Relaxed structures from a DFT study of S substituting for Ti at the coincidence interface of C54 TiSi2(001) with Ta-terminated WC-type TaN(0001)

They can include metastable forms and reference structures, such as a clean host or a free molecule. Learned potentials proposed many of the starting structures, and made any amorphous part.

A slab (N57SSi84Ta76Ti41), relaxed in r2SCAN with the first 59 atoms held:
259
Lattice="11.873 4.1324 0 2.3153 12.3972 0 0 0 34.83" pbc="T T F"
N 11.844 4.145 13.745
N 8.96 4.377 13.738
N 6.085 4.59 13.733
N 10.556 6.762 13.746
N 7.686 6.989 13.722
N 4.837 7.207 13.717
N 1.982 7.398 13.747
N 12.201 9.172 13.735
N 6.466 9.595 13.705
N 3.54 9.807 13.711
N 9.671 14.342 13.713
N 4.454 2.196 13.775
N 1.575 2.393 13.783
N 3.201 4.788 13.755
N 9.325 9.377 13.777
N 10.945 11.767 13.788
N 8.063 11.978 13.762
N 5.159 12.203 13.761
N 12.563 14.166 13.763
Ta 7.452 3.585 15.12
Ta 4.952 8.907 15.101
Ta 4.6 3.892 15.247
Ta 1.677 4.059 15.21
Ta 11.893 5.793 15.221
Ta 8.993 6.063 15.205
Ta 6.201 6.26 15.228
Ta 3.402 6.442 15.21
Ta 10.73 8.451 15.205
Ta 7.803 8.623 15.22
Ta 2.095 9.028 15.248
Ta 12.369 10.837 15.216
Ta 6.556 11.261 15.179
Ta 3.634 11.432 15.209
Ta 11.091 13.462 15.218
Ta 8.157 13.649 15.183
Ta 2.965 1.464 15.34
Ta 9.436 11.041 15.331
Ta 12.641 15.888 15.252
Si 10.111 5.504 17.448
Si 2.297 7.098 17.423
Si 11.968 9.564 17.449
Si 7.32 9.838 17.435
Si 5.025 10.939 17.399
Si 9.688 13.972 17.405
Si 5.088 2.686 17.46
Si 5.08 5.472 17.479
Si 7.348 7.04 17.46
Si 12.4 7.008 17.458
Ti 7.539 4.386 17.619
Ti 4.884 8.118 17.614
Si 2.646 9.87 17.597
Si 12.076 15.005 17.581
Ti 2.792 4.176 17.679
Ti 9.619 8.371 17.657
Ti 11.904 12.332 17.666
Ti 2.766 12.532 17.655
Ti 7.364 12.45 17.655
Si 2.771 1.491 17.88
Si 9.625 11.016 17.877
Ta 2.973 1.469 6.51
Ta 7.47 3.642 6.503
Ta 4.588 3.86 6.507
Ta 1.707 4.078 6.51
Ta 11.966 5.819 6.509
Ta 9.086 6.036 6.504
Ta 6.204 6.253 6.501
Ta 3.323 6.47 6.504
Ta 10.701 8.429 6.508
Ta 7.821 8.647 6.503
Ta 4.939 8.864 6.5
Ta 2.058 9.081 6.504
Ta 12.316 10.82 6.508
Ta 9.436 11.039 6.509
Ta 6.555 11.258 6.505
Ta 3.674 11.475 6.505
Ta 11.05 13.43 6.507
Ta 8.169 13.648 6.508
Ta 12.666 15.823 6.505
N 4.471 2.192 7.983
N 1.591 2.411 7.985
N 11.849 4.152 7.981
N 8.969 4.368 7.977
N 6.086 4.585 7.976
N 3.206 4.802 7.981
N 10.585 6.762 7.981
N 7.704 6.979 7.975
N 4.822 7.195 7.973
N 1.941 7.413 7.979
N 12.2 9.153 7.983
N 9.32 9.373 7.981
N 6.439 9.59 7.975
N 3.556 9.807 7.976
N 10.934 11.763 7.983
N 8.055 11.981 7.982
N 5.172 12.2 7.981
N 12.549 14.155 7.979
N 9.668 14.371 7.98
Ta 2.971 1.469 9.411
Ta 7.468 3.642 9.397
Ta 4.586 3.859 9.404
Ta 1.707 4.077 9.408
Ta 11.964 5.819 9.407
Ta 9.084 6.036 9.399
Ta 6.204 6.253 9.395
Ta 3.322 6.469 9.399
Ta 10.7 8.429 9.405
Ta 7.821 8.647 9.398
Ta 4.939 8.864 9.392
Ta 2.058 9.08 9.4
Ta 12.316 10.82 9.406
Ta 9.436 11.039 9.409
Ta 6.554 11.258 9.401
Ta 3.672 11.475 9.401
Ta 11.05 13.429 9.404
Ta 8.168 13.647 9.404
Ta 12.665 15.823 9.402
N 4.823 7.195 10.845
N 6.442 9.592 10.847
N 3.555 9.808 10.849
N 4.466 2.191 10.867
N 1.59 2.409 10.869
N 11.846 4.152 10.86
N 8.968 4.368 10.852
N 6.084 4.584 10.852
N 3.205 4.799 10.859
N 10.582 6.762 10.859
N 7.703 6.98 10.851
N 1.944 7.412 10.858
N 12.2 9.154 10.862
N 9.322 9.376 10.861
N 10.935 11.761 10.864
N 8.057 11.98 10.861
N 5.171 12.204 10.863
N 12.551 14.155 10.859
N 9.668 14.368 10.854
Ta 2.965 1.468 12.334
Ta 7.467 3.639 12.291
Ta 4.583 3.855 12.313
Ta 1.704 4.075 12.317
Ta 11.957 5.819 12.316
Ta 9.082 6.037 12.302
Ta 6.201 6.252 12.294
Ta 3.327 6.464 12.303
Ta 10.699 8.433 12.312
Ta 7.825 8.654 12.299
Ta 4.942 8.866 12.281
Ta 2.059 9.081 12.308
Ta 12.321 10.821 12.314
Ta 9.443 11.039 12.332
Ta 6.557 11.261 12.303
Ta 3.67 11.477 12.304
Ta 11.054 13.424 12.311
Ta 8.168 13.643 12.307
Ta 12.662 15.821 12.311
Ti 3.795 6.255 19.624
Ti 8.615 6.259 19.613
Si 8.682 3.512 19.698
Si 10.97 4.832 19.72
Si 1.409 4.877 19.689
Si 6.186 4.851 19.685
Si 10.999 7.625 19.674
Si 6.232 7.666 19.698
Si 3.726 8.99 19.715
Ti 6.154 10.38 19.705
Si 13.295 11.804 19.723
Ti 8.561 14.521 19.71
Ti 1.459 2.138 19.804
Si 3.912 3.478 19.782
Si 8.487 9.031 19.773
Ti 10.946 10.355 19.791
Si 3.853 11.774 19.805
Si 8.53 11.794 19.828
Si 6.184 13.097 19.839
Si 10.863 13.123 19.795
Ti 13.298 14.518 19.778
Si 6.265 3.529 21.849
Si 3.784 4.884 21.84
Si 8.557 4.881 21.813
Ti 6.191 6.251 21.838
Si 3.849 7.629 21.846
Si 8.593 7.636 21.838
Si 1.464 0.716 21.913
Ti 3.854 2.126 21.92
Si 1.5 3.545 21.888
Ti 1.428 6.252 21.856
Ti 10.973 6.251 21.853
Si 6.12 8.974 21.876
Si 10.896 8.958 21.878
Ti 3.798 10.358 21.9
Ti 8.533 10.382 21.913
Si 6.205 11.745 21.934
Si 10.94 11.779 21.882
Si 13.279 13.117 21.886
Si 8.508 13.153 21.905
Ti 10.924 14.543 21.868
Si 13.331 15.909 21.887
Si 7.413 5.56 23.95
Si 0.307 1.443 24.004
Si 2.604 2.823 24.006
Si 7.368 2.79 23.974
Ti 5.02 4.189 23.973
Ti 9.77 4.195 23.982
Si 2.672 5.588 23.998
Si 4.974 6.93 23.996
Si 9.729 6.928 23.955
Ti 2.633 8.325 24.022
Ti 7.391 8.341 24.02
Ti 12.126 8.319 23.997
Si 5.055 9.71 24.044
Si 9.774 9.7 23.985
Si 2.581 11.069 24.018
Si 12.091 11.066 23.971
Ti 9.729 12.445 24.008
Si 7.374 13.822 24.033
Si 12.146 13.846 23.974
Si 7.315 11.036 24.072
Ti 4.973 12.425 24.065
Si 2.646 1.478 26.132
Si 5.015 2.811 26.115
Ti 7.408 4.167 26.109
Si 5.064 5.563 26.11
Si 9.807 5.581 26.11
Si 7.401 6.893 26.084
Si 12.088 6.945 26.129
Ti 9.73 8.306 26.095
Si 12.115 9.733 26.099
Si 9.708 11.017 26.098
Ti 12.104 12.456 26.092
Si 9.783 13.827 26.122
Si 12.078 15.184 26.103
Ti 2.637 4.207 26.164
Si 2.542 6.932 26.159
Ti 4.952 8.268 26.199
Si 2.675 9.759 26.169
Ti 2.616 12.467 26.166
Ti 7.382 12.486 26.216
Si 5.067 10.994 26.297
Si 7.272 9.727 26.351
Si 8.654 3.468 28.222
Si 10.884 4.941 28.219
Si 1.318 4.995 28.212
Ti 3.842 6.224 28.217
Si 6.424 7.532 28.18
Si 10.969 7.682 28.23
Si 8.802 11.736 28.214
Ti 8.547 14.465 28.226
Ti 1.45 2.257 28.253
Si 4.024 3.548 28.272
Si 6.188 4.871 28.261
Ti 8.6 6.218 28.26
Si 3.428 8.751 28.299
Si 8.609 8.955 28.313
Ti 10.928 10.394 28.271
Si 13.176 11.775 28.342
Si 4.065 12.05 28.257
Si 10.929 13.151 28.252
Si 6.054 13.492 28.277
Ti 13.241 14.541 28.271
S 3.464 10.474 29.698

A slab (N57SSi84Ta76Ti41), relaxed in r2SCAN with the first 59 atoms held:
259
Lattice="11.873 4.1324 0 2.3153 12.3972 0 0 0 34.83" pbc="T T F"
N 11.844 4.145 13.745
N 8.96 4.377 13.738
N 6.085 4.59 13.733
N 10.556 6.762 13.746
N 7.686 6.989 13.722
N 4.837 7.207 13.717
N 1.982 7.398 13.747
N 12.201 9.172 13.735
N 6.466 9.595 13.705
N 3.54 9.807 13.711
N 9.671 14.342 13.713
N 4.454 2.196 13.775
N 1.575 2.393 13.783
N 3.201 4.788 13.755
N 9.325 9.377 13.777
N 10.945 11.767 13.788
N 8.063 11.978 13.762
N 5.159 12.203 13.761
N 12.563 14.166 13.763
Ta 7.452 3.585 15.12
Ta 4.952 8.907 15.101
Ta 4.6 3.892 15.247
Ta 1.677 4.059 15.21
Ta 11.893 5.793 15.221
Ta 8.993 6.063 15.205
Ta 6.201 6.26 15.228
Ta 3.402 6.442 15.21
Ta 10.73 8.451 15.205
Ta 7.803 8.623 15.22
Ta 2.095 9.028 15.248
Ta 12.369 10.837 15.216
Ta 6.556 11.261 15.179
Ta 3.634 11.432 15.209
Ta 11.091 13.462 15.218
Ta 8.157 13.649 15.183
Ta 2.965 1.464 15.34
Ta 9.436 11.041 15.331
Ta 12.641 15.888 15.252
Si 10.111 5.504 17.448
Si 2.297 7.098 17.423
Si 11.968 9.564 17.449
Si 7.32 9.838 17.435
Si 5.025 10.939 17.399
Si 9.688 13.972 17.405
Si 5.088 2.686 17.46
Si 5.08 5.472 17.479
Si 7.348 7.04 17.46
Si 12.4 7.008 17.458
Ti 7.539 4.386 17.619
Ti 4.884 8.118 17.614
Si 2.646 9.87 17.597
Si 12.076 15.005 17.581
Ti 2.792 4.176 17.679
Ti 9.619 8.371 17.657
Ti 11.904 12.332 17.666
Ti 2.766 12.532 17.655
Ti 7.364 12.45 17.655
Si 2.771 1.491 17.88
Si 9.625 11.016 17.877
Ta 2.973 1.469 6.51
Ta 7.47 3.642 6.503
Ta 4.588 3.86 6.507
Ta 1.707 4.078 6.51
Ta 11.966 5.819 6.509
Ta 9.086 6.036 6.504
Ta 6.204 6.253 6.501
Ta 3.323 6.47 6.504
Ta 10.701 8.429 6.508
Ta 7.821 8.647 6.503
Ta 4.939 8.864 6.5
Ta 2.058 9.081 6.504
Ta 12.316 10.82 6.508
Ta 9.436 11.039 6.509
Ta 6.555 11.258 6.505
Ta 3.674 11.475 6.505
Ta 11.05 13.43 6.507
Ta 8.169 13.648 6.508
Ta 12.666 15.823 6.505
N 4.471 2.192 7.983
N 1.591 2.411 7.985
N 11.849 4.152 7.981
N 8.969 4.368 7.977
N 6.086 4.585 7.976
N 3.206 4.802 7.981
N 10.585 6.762 7.981
N 7.704 6.979 7.975
N 4.822 7.195 7.973
N 1.941 7.413 7.979
N 12.2 9.153 7.983
N 9.32 9.373 7.981
N 6.439 9.59 7.975
N 3.556 9.807 7.976
N 10.934 11.763 7.983
N 8.055 11.981 7.982
N 5.172 12.2 7.981
N 12.549 14.155 7.979
N 9.668 14.371 7.98
Ta 2.971 1.469 9.411
Ta 7.468 3.642 9.397
Ta 4.586 3.858 9.404
Ta 1.707 4.077 9.408
Ta 11.964 5.819 9.407
Ta 9.084 6.036 9.399
Ta 6.204 6.253 9.395
Ta 3.322 6.469 9.399
Ta 10.7 8.429 9.405
Ta 7.821 8.647 9.398
Ta 4.939 8.864 9.392
Ta 2.058 9.08 9.4
Ta 12.316 10.82 9.406
Ta 9.436 11.039 9.409
Ta 6.554 11.258 9.401
Ta 3.672 11.475 9.401
Ta 11.05 13.429 9.404
Ta 8.168 13.647 9.404
Ta 12.665 15.823 9.402
N 4.823 7.195 10.845
N 6.442 9.592 10.847
N 3.555 9.808 10.849
N 4.466 2.191 10.867
N 1.59 2.409 10.869
N 11.846 4.152 10.86
N 8.968 4.368 10.852
N 6.084 4.584 10.852
N 3.205 4.799 10.859
N 10.582 6.762 10.859
N 7.703 6.98 10.851
N 1.944 7.412 10.858
N 12.2 9.154 10.862
N 9.322 9.376 10.861
N 10.935 11.761 10.864
N 8.057 11.98 10.861
N 5.171 12.204 10.863
N 12.551 14.155 10.859
N 9.668 14.368 10.854
Ta 2.965 1.468 12.334
Ta 7.467 3.639 12.291
Ta 4.583 3.855 12.313
Ta 1.704 4.075 12.317
Ta 11.957 5.819 12.316
Ta 9.082 6.037 12.302
Ta 6.201 6.252 12.294
Ta 3.327 6.464 12.303
Ta 10.699 8.433 12.312
Ta 7.825 8.654 12.299
Ta 4.942 8.866 12.281
Ta 2.059 9.081 12.308
Ta 12.321 10.821 12.314
Ta 9.443 11.039 12.332
Ta 6.557 11.261 12.303
Ta 3.67 11.477 12.304
Ta 11.054 13.424 12.311
Ta 8.168 13.643 12.307
Ta 12.662 15.821 12.311
Ti 3.797 6.254 19.618
Ti 8.615 6.26 19.62
Si 8.681 3.511 19.702
Si 10.969 4.832 19.716
Si 1.409 4.878 19.688
Si 6.188 4.851 19.684
Si 10.999 7.627 19.671
Si 6.233 7.668 19.701
Si 3.726 8.99 19.709
Ti 6.155 10.377 19.707
Si 13.297 11.806 19.719
Ti 8.56 14.518 19.711
Ti 1.458 2.138 19.8
Si 3.911 3.474 19.776
Si 8.487 9.032 19.781
Ti 10.947 10.357 19.796
Si 3.851 11.772 19.8
Si 8.53 11.789 19.834
Si 6.184 13.092 19.837
Si 10.861 13.121 19.8
Ti 13.296 14.517 19.773
Si 6.267 3.531 21.847
Si 3.794 4.883 21.827
Si 8.551 4.882 21.825
Ti 6.195 6.251 21.837
Ti 10.967 6.254 21.844
Si 3.858 7.627 21.831
Si 8.596 7.638 21.85
Si 1.463 0.715 21.904
Ti 3.857 2.124 21.912
Si 1.494 3.548 21.878
Ti 1.423 6.259 21.852
Si 6.126 8.973 21.891
Si 10.891 8.958 21.889
Ti 3.806 10.353 21.891
Ti 8.536 10.382 21.931
Si 6.21 11.744 21.936
Si 10.943 11.778 21.897
Si 13.268 13.122 21.88
Si 8.507 13.151 21.912
Ti 10.927 14.537 21.877
Si 13.328 15.909 21.877
Si 2.67 5.59 23.946
Si 0.296 1.453 23.975
Si 2.613 2.816 23.978
Si 7.368 2.796 23.966
Ti 5.019 4.194 23.974
Ti 9.778 4.187 23.983
Si 7.423 5.582 23.966
Si 4.988 6.939 24.002
Si 9.729 6.924 23.975
Ti 2.645 8.32 23.985
Ti 7.399 8.337 24.043
Ti 12.139 8.325 24.004
Si 9.792 9.701 24.009
Si 2.586 11.056 23.98
Si 12.094 11.07 24.004
Ti 9.72 12.443 24.019
Si 7.365 13.828 24.044
Si 12.144 13.83 24.006
Si 5.054 9.717 24.063
Si 7.308 11.037 24.094
Ti 4.962 12.419 24.055
Si 2.595 1.493 26.105
Si 4.95 2.815 26.129
Ti 2.644 4.222 26.082
Ti 7.399 4.163 26.088
Si 5.09 5.561 26.12
Si 9.837 5.561 26.124
Si 2.633 6.924 26.082
Si 12.088 6.938 26.137
Ti 9.756 8.307 26.136
Si 2.614 9.721 26.089
Si 12.175 9.703 26.13
Si 9.727 11.036 26.124
Ti 2.609 12.449 26.085
Si 9.726 13.867 26.105
Si 12.056 15.21 26.129
Si 7.439 6.924 26.157
Ti 4.998 8.281 26.215
Ti 7.37 12.49 26.231
Ti 12.109 12.451 26.186
Si 7.269 9.726 26.345
Si 5.068 11.045 26.381
Si 10.968 4.786 28.242
Ti 3.857 6.261 28.21
Si 1.641 7.558 28.216
Si 3.619 9.143 28.202
Ti 11.058 10.49 28.248
Si 5.924 13.34 28.2
Ti 8.444 14.497 28.227
Ti 13.243 14.47 28.24
Ti 1.393 2.155 28.29
Si 8.6 3.54 28.271
Si 3.799 3.586 28.281
Si 6.251 4.745 28.32
Si 1.463 4.866 28.25
Ti 8.688 6.203 28.291
Si 6.27 7.194 28.262
Si 11.048 7.761 28.253
Si 8.738 9.26 28.28
Si 3.688 11.85 28.335
Si 8.863 11.802 28.263
Si 10.79 13.332 28.253
S 7.7 7.989 29.778

A slab (N57Si84Ta76Ti42), relaxed in r2SCAN with the first 59 atoms held:
259
Lattice="11.873 4.1324 0 2.3153 12.3972 0 0 0 34.83" pbc="T T F"
N 11.844 4.145 13.745
N 8.96 4.377 13.738
N 6.085 4.59 13.733
N 10.556 6.762 13.746
N 7.686 6.989 13.722
N 4.837 7.207 13.717
N 1.982 7.398 13.747
N 12.201 9.172 13.735
N 6.466 9.595 13.705
N 3.54 9.807 13.711
N 9.671 14.342 13.713
N 4.454 2.196 13.775
N 1.575 2.393 13.783
N 3.201 4.788 13.755
N 9.325 9.377 13.777
N 10.945 11.767 13.788
N 8.063 11.978 13.762
N 5.159 12.203 13.761
N 12.563 14.166 13.763
Ta 7.452 3.585 15.12
Ta 4.952 8.907 15.101
Ta 4.6 3.892 15.247
Ta 1.677 4.059 15.21
Ta 11.893 5.793 15.221
Ta 8.993 6.063 15.205
Ta 6.201 6.26 15.228
Ta 3.402 6.442 15.21
Ta 10.73 8.451 15.205
Ta 7.803 8.623 15.22
Ta 2.095 9.028 15.248
Ta 12.369 10.837 15.216
Ta 6.556 11.261 15.179
Ta 3.634 11.432 15.209
Ta 11.091 13.462 15.218
Ta 8.157 13.649 15.183
Ta 2.965 1.464 15.34
Ta 9.436 11.041 15.331
Ta 12.641 15.888 15.252
Si 10.111 5.504 17.448
Si 2.297 7.098 17.423
Si 11.968 9.564 17.449
Si 7.32 9.838 17.435
Si 5.025 10.939 17.399
Si 9.688 13.972 17.405
Si 5.088 2.686 17.46
Si 5.08 5.472 17.479
Si 7.348 7.04 17.46
Si 12.4 7.008 17.458
Ti 7.539 4.386 17.619
Ti 4.884 8.118 17.614
Si 2.646 9.87 17.597
Si 12.076 15.005 17.581
Ti 2.792 4.176 17.679
Ti 9.619 8.371 17.657
Ti 11.904 12.332 17.666
Ti 2.766 12.532 17.655
Ti 7.364 12.45 17.655
Si 2.771 1.491 17.88
Si 9.625 11.016 17.877
Ta 2.973 1.469 6.51
Ta 7.47 3.642 6.503
Ta 4.588 3.86 6.507
Ta 1.707 4.078 6.51
Ta 11.966 5.819 6.509
Ta 9.086 6.036 6.504
Ta 6.204 6.253 6.501
Ta 3.323 6.47 6.504
Ta 10.701 8.429 6.508
Ta 7.821 8.647 6.503
Ta 4.939 8.864 6.5
Ta 2.058 9.081 6.504
Ta 12.316 10.82 6.508
Ta 9.436 11.039 6.509
Ta 6.555 11.258 6.506
Ta 3.674 11.475 6.505
Ta 11.05 13.43 6.507
Ta 8.169 13.648 6.508
Ta 12.666 15.823 6.505
N 4.471 2.192 7.983
N 1.591 2.411 7.985
N 11.849 4.152 7.981
N 8.969 4.368 7.977
N 6.086 4.585 7.976
N 3.206 4.802 7.981
N 10.585 6.762 7.981
N 7.704 6.979 7.975
N 4.822 7.195 7.974
N 1.941 7.413 7.979
N 12.2 9.153 7.983
N 9.32 9.373 7.981
N 6.439 9.59 7.975
N 3.556 9.807 7.976
N 10.934 11.763 7.983
N 8.055 11.981 7.982
N 5.172 12.2 7.981
N 12.549 14.155 7.979
N 9.668 14.371 7.98
Ta 2.971 1.469 9.411
Ta 7.468 3.642 9.397
Ta 4.586 3.858 9.404
Ta 1.707 4.077 9.408
Ta 11.964 5.819 9.407
Ta 9.084 6.036 9.399
Ta 6.204 6.253 9.395
Ta 3.322 6.469 9.399
Ta 10.7 8.429 9.405
Ta 7.821 8.647 9.398
Ta 4.939 8.864 9.392
Ta 2.058 9.08 9.4
Ta 12.316 10.82 9.406
Ta 9.436 11.039 9.409
Ta 6.554 11.258 9.401
Ta 3.672 11.475 9.401
Ta 11.05 13.429 9.404
Ta 8.168 13.647 9.404
Ta 12.665 15.823 9.402
N 4.823 7.195 10.845
N 6.442 9.592 10.847
N 3.555 9.808 10.849
N 4.466 2.191 10.867
N 1.59 2.409 10.869
N 11.846 4.152 10.86
N 8.968 4.368 10.852
N 6.084 4.584 10.852
N 3.205 4.799 10.859
N 10.582 6.762 10.859
N 7.703 6.98 10.851
N 1.944 7.412 10.858
N 12.2 9.154 10.862
N 9.322 9.376 10.861
N 10.935 11.761 10.864
N 8.057 11.98 10.861
N 5.171 12.204 10.863
N 12.551 14.155 10.859
N 9.668 14.368 10.854
Ta 2.965 1.468 12.334
Ta 7.467 3.639 12.291
Ta 4.583 3.855 12.313
Ta 1.704 4.075 12.317
Ta 11.957 5.819 12.316
Ta 9.082 6.037 12.303
Ta 6.2 6.252 12.294
Ta 3.327 6.464 12.304
Ta 10.699 8.433 12.312
Ta 7.825 8.654 12.299
Ta 4.942 8.866 12.281
Ta 2.059 9.081 12.308
Ta 12.321 10.821 12.314
Ta 9.443 11.039 12.332
Ta 6.557 11.261 12.303
Ta 3.67 11.477 12.304
Ta 11.054 13.424 12.311
Ta 8.168 13.643 12.307
Ta 12.662 15.821 12.311
Ti 3.796 6.252 19.62
Ti 8.615 6.257 19.617
Si 8.68 3.507 19.704
Si 6.187 4.849 19.685
Si 10.971 4.835 19.718
Si 1.409 4.88 19.693
Si 11 7.625 19.673
Si 6.232 7.66 19.693
Si 3.724 8.988 19.707
Ti 6.154 10.377 19.701
Si 13.296 11.804 19.724
Ti 8.561 14.518 19.713
Ti 1.459 2.144 19.8
Si 3.913 3.475 19.777
Si 8.489 9.028 19.775
Ti 10.946 10.357 19.8
Si 3.852 11.775 19.791
Si 8.532 11.79 19.833
Si 6.189 13.101 19.831
Si 10.86 13.119 19.805
Ti 13.296 14.515 19.777
Si 3.793 4.881 21.835
Si 8.554 4.876 21.821
Ti 6.195 6.254 21.835
Si 3.851 7.627 21.834
Si 8.612 7.63 21.838
Si 1.457 0.72 21.888
Ti 3.86 2.122 21.912
Si 1.499 3.549 21.886
Si 6.27 3.531 21.852
Ti 1.427 6.257 21.865
Ti 10.967 6.254 21.852
Si 6.128 8.972 21.861
Si 10.9 8.957 21.896
Ti 3.798 10.358 21.882
Ti 8.547 10.374 21.923
Si 6.201 11.741 21.908
Si 10.951 11.775 21.907
Si 8.516 13.149 21.913
Si 13.266 13.123 21.891
Ti 10.926 14.536 21.884
Si 13.319 15.91 21.881
Si 7.43 5.581 23.949
Si 0.303 1.44 23.978
Si 2.61 2.803 23.987
Si 7.365 2.792 23.974
Ti 5.019 4.19 23.984
Ti 9.771 4.189 23.989
Si 2.678 5.585 23.963
Si 4.982 6.939 24.001
Si 9.736 6.935 23.998
Ti 2.631 8.312 23.994
Ti 7.389 8.32 23.986
Ti 12.15 8.325 24.016
Si 5.036 9.699 24.018
Si 9.807 9.697 24.017
Si 2.568 11.054 23.977
Si 7.327 11.066 24.034
Si 12.094 11.064 24.031
Ti 4.971 12.443 24.014
Ti 9.733 12.445 24.023
Si 7.379 13.83 24.043
Si 12.136 13.824 24.026
Si 2.664 1.472 26.127
Ti 2.663 4.2 26.102
Ti 7.402 4.191 26.088
Si 5.095 5.565 26.133
Si 9.835 5.571 26.134
Si 2.656 6.916 26.111
Si 7.411 6.904 26.1
Si 12.137 6.898 26.124
Si 2.591 9.718 26.113
Si 7.395 9.7 26.136
Si 9.733 11.049 26.148
Ti 2.583 12.438 26.106
Si 9.703 13.867 26.125
Si 12.03 15.212 26.142
Si 4.965 2.812 26.15
Ti 5.012 8.322 26.213
Ti 9.779 8.321 26.19
Si 12.203 9.687 26.161
Si 4.918 11.075 26.156
Ti 7.344 12.438 26.217
Ti 12.108 12.445 26.228
Ti 3.921 6.277 28.246
Si 6.402 7.504 28.242
Si 11.127 7.622 28.238
Ti 6.132 10.377 28.231
Ti 11.003 10.381 28.246
Si 5.974 13.153 28.245
Ti 13.204 14.497 28.247
Ti 1.458 2.118 28.303
Si 3.801 3.578 28.294
Si 8.518 3.566 28.304
Si 1.527 4.828 28.316
Si 6.282 4.806 28.302
Si 10.977 4.807 28.279
Ti 8.661 6.26 28.262
Si 1.646 7.508 28.253
Si 3.614 9.133 28.259
Si 8.414 9.066 28.285
Si 8.73 11.678 28.295
Si 3.74 11.794 28.31
Si 10.722 13.274 28.267
Ti 8.45 14.507 28.271
